Relaxed crystal structures

Li6Nb2O7 (P-1), relaxed in HSE06:
{"group": "P-1", "cell": {"a": 5.148, "b": 5.242, "c": 5.941, "alpha": 85.02, "beta": 69.82, "gamma": 76.59}, "sites": [["Li", "2i", 0.2519, 0.5777, 0.4537], ["Li", "2i", 0.2545, 0.1148, 0.1526], ["Li", "2i", 0.3165, 0.1345, 0.6885], ["Nb", "2i", 0.2739, 0.628, 0.9407], ["O", "1a", 0, 0, 0], ["O", "2i", 0.0003, 0.4818, 0.2279], ["O", "2i", 0.4682, 0.7544, 0.1456], ["O", "2i", 0.4874, 0.7521, 0.6401]]}

Li6Nb2O7 (C2/c), relaxed in HSE06:
{"group": "C2/c", "cell": {"a": 10.339, "b": 5.847, "c": 9.634, "beta": 101}, "sites": [["Nb", "8f", 0.1903, 0.147, 0.3808], ["Li", "8f", 0.2051, 0.6445, 0.3855], ["Li", "8f", 0.4391, 0.416, 0.3821], ["Li", "8f", 0.4362, 0.851, 0.4056], ["O", "4e", 0, 0.1514, 0.25], ["O", "8f", 0.3802, 0.114, 0.4987], ["O", "8f", 0.2512, 0.3797, 0.2559], ["O", "8f", 0.1273, 0.8933, 0.479]]}
